Relaxed crystal structures

Zr2NiAs2 (P63/mmc), relaxed in r2SCAN:
{"group": "P6_3/mmc", "cell": {"a": 3.906, "c": 13.258}, "sites": [["Zr", "4f", "1/3", "2/3", 0.6122], ["Ni", "2b", 0, 0, 0.25], ["As", "2a", 0, 0, 0], ["As", "2c", "1/3", "2/3", 0.25]]}

ZrTc2 (P63/mmc), relaxed in r2SCAN:
{"group": "P6_3/mmc", "cell": {"a": 5.2, "c": 8.713}, "sites": [["Zr", "4f", "1/3", "2/3", 0.0622], ["Tc", "2a", 0, 0, 0], ["Tc", "6h", 0.8283, 0.6566, 0.25]]}

ZrRu2 (P63/mmc), no spin, relaxed in r2SCAN:
{"group": "P6_3/mmc", "cell": {"a": 5.141, "c": 8.574}, "sites": [["Zr", "4f", "1/3", "2/3", 0.0677], ["Ru", "2a", 0, 0, 0], ["Ru", "6h", 0.8283, 0.6566, 0.25]]}

ZrTc2 (P63/mmc), relaxed in PBEsol:
{"group": "P6_3/mmc", "cell": {"a": 5.169, "c": 8.634}, "sites": [["Zr", "4f", "1/3", "2/3", 0.0618], ["Tc", "2a", 0, 0, 0], ["Tc", "6h", 0.8286, 0.6572, 0.25]]}

ZrBeSi (P63/mmc), relaxed in r2SCAN:
{"group": "P6_3/mmc", "cell": {"a": 3.729, "c": 7.238}, "sites": [["Zr", "2a", 0, 0, 0], ["Be", "2c", "1/3", "2/3", 0.25], ["Si", "2d", "1/3", "2/3", 0.75]]}

ZrNi3 (P63/mmc), relaxed in PBEsol:
{"group": "P6_3/mmc", "cell": {"a": 5.238, "c": 4.25}, "sites": [["Zr", "2c", "1/3", "2/3", 0.25], ["Ni", "6h", 0.8441, 0.6882, 0.25]]}

ZrBeSi (P63/mmc), relaxed in PBEsol:
{"group": "P6_3/mmc", "cell": {"a": 3.717, "c": 7.137}, "sites": [["Zr", "2a", 0, 0, 0], ["Be", "2c", "1/3", "2/3", 0.25], ["Si", "2d", "1/3", "2/3", 0.75]]}

ZrZn3 (P63/mmc), relaxed in r2SCAN:
{"group": "P6_3/mmc", "cell": {"a": 5.851, "c": 4.32}, "sites": [["Zr", "2c", "1/3", "2/3", 0.25], ["Zn", "6h", 0.8437, 0.6874, 0.25]]}

ZrCuGa (P63/mmc), relaxed in r2SCAN:
{"group": "P6_3/mmc", "cell": {"a": 4.2, "c": 6.464}, "sites": [["Zr", "2a", 0, 0, 0], ["Cu", "2c", "1/3", "2/3", 0.25], ["Ga", "2d", "1/3", "2/3", 0.75]]}
